Relaxed surfaces of ReHf4Zn3 (Pmmm)

Miller indices refer to the conventional cell with roughly a = 4.6 Å, b = 9.2 Å, c = 3.3 Å. A slab's termination, or an adsorbate's site, needn't be the most stable one. Unless it was free, the lattice is the bulk crystal's, which may come from another functional.

A (010) slab (8 Hf, 2 Re and 6 Zn atoms), relaxed in PBEsol with the first 8 atoms held:
16
Lattice="3.2998 0 0 0 4.5953 0 0 0 31.0031" pbc="T T F"
Hf 1.65 0 12.003
Zn 0 2.298 12.071
Zn 0 0 14.358
Hf 1.65 2.298 14.358
Zn 0 2.298 16.645
Hf 1.65 0 16.713
Re 0 0 18.931
Hf 1.65 2.298 18.931
Zn 0 2.298 7.487
Hf 1.65 0 7.598
Re 0 0 9.741
Hf 1.65 2.298 9.79
Hf 1.65 0 21.16
Zn 0 2.298 21.191
Hf 1.65 2.298 23.451
Zn 0 0 23.574

A (100) slab (12 Hf, 3 Re and 9 Zn atoms), relaxed in PBEsol with the first 8 atoms held:
24
Lattice="3.2998 0 0 0 9.1451 0 0 0 26.4882" pbc="T T F"
Re 0 0 12.095
Hf 1.65 2.218 12.095
Zn 0 4.573 12.095
Hf 1.65 6.927 12.095
Hf 1.65 0 14.393
Zn 0 2.285 14.393
Hf 1.65 4.573 14.393
Zn 0 6.86 14.393
Hf 1.65 2.088 7.406
Hf 1.65 7.057 7.406
Zn 0 4.573 7.493
Re 0 0 7.727
Zn 0 2.285 9.738
Hf 1.65 4.573 9.743
Zn 0 6.86 9.738
Hf 1.65 0 9.863
Re 0 0 16.734
Hf 1.65 2.235 16.685
Zn 0 4.573 16.678
Hf 1.65 6.91 16.685
Hf 1.65 0 18.888
Hf 1.65 4.573 18.946
Zn 0 2.325 19.032
Zn 0 6.821 19.032

A (110) slab (12 Hf, 3 Re and 9 Zn atoms), relaxed in PBEsol with the first 8 atoms held:
24
Lattice="3.2998 0 0 0 10.2347 0 0 0 26.292" pbc="T T F"
Zn 0 1.053 11.606
Hf 1.65 6.108 11.637
Re 0 4.126 12.633
Hf 1.65 9.244 12.633
Hf 1.65 2.145 13.629
Zn 0 7.2 13.66
Zn 0 0.041 14.686
Hf 1.65 5.158 14.686
Zn 0 9.349 7.475
Hf 1.65 3.878 7.563
Re 0 2.153 8.639
Hf 1.65 7.202 8.569
Hf 1.65 0.126 9.415
Zn 0 5.103 9.467
Hf 1.65 3.111 10.612
Zn 0 8.265 10.569
Zn 0 3.12 15.716
Hf 1.65 8.232 15.777
Hf 1.65 1.055 16.757
Re 0 6.126 16.757
Hf 1.65 4.15 17.768
Zn 0 9.461 18.023
Hf 1.65 7.208 18.541
Zn 0 1.936 18.748

A (121) slab (20 Hf, 5 Re and 15 Zn atoms), relaxed in PBEsol:
40
Lattice="5.6573 0 0 -1.8079 10.6005 0 0 0 24.3187" pbc="T T F"
Zn 1.937 1.276 7.518
Zn -0.021 4.039 7.479
Zn 3.863 6.543 7.494
Hf 1.029 6.783 7.537
Hf -0.888 9.215 7.537
Hf 4.74 1.247 7.566
Hf 2.809 3.934 7.614
Re 1.96 9.342 7.699
Hf 0.885 2.602 9.825
Zn 1.828 5.287 9.839
Re -0.001 7.875 9.825
Hf 2.836 7.891 9.843
Hf 0.954 10.486 9.841
Zn 3.722 2.565 9.871
Hf 4.685 5.301 9.875
Zn 3.808 10.502 9.867
Zn -0.086 3.884 12.148
Zn 1.808 1.234 12.159
Hf 4.637 1.234 12.159
Hf 2.75 3.947 12.154
Hf 0.904 6.534 12.159
Re 3.733 6.534 12.159
Hf -0.942 9.121 12.164
Zn 1.894 9.184 12.17
Hf 2.78 7.767 14.444
Zn 3.744 10.503 14.448
Hf 0.854 2.582 14.477
Zn 3.657 2.566 14.451
Re 1.809 5.194 14.494
Hf 4.629 5.178 14.476
Zn -0.02 7.781 14.48
Hf 0.923 10.466 14.493
Re -0.152 3.726 16.619
Hf -1.001 9.134 16.704
Zn 1.678 1.191 16.801
Hf 4.533 1.221 16.752
Hf 2.696 3.853 16.782
Hf 0.779 6.285 16.782
Zn 3.602 6.525 16.825
Zn 1.829 9.029 16.839
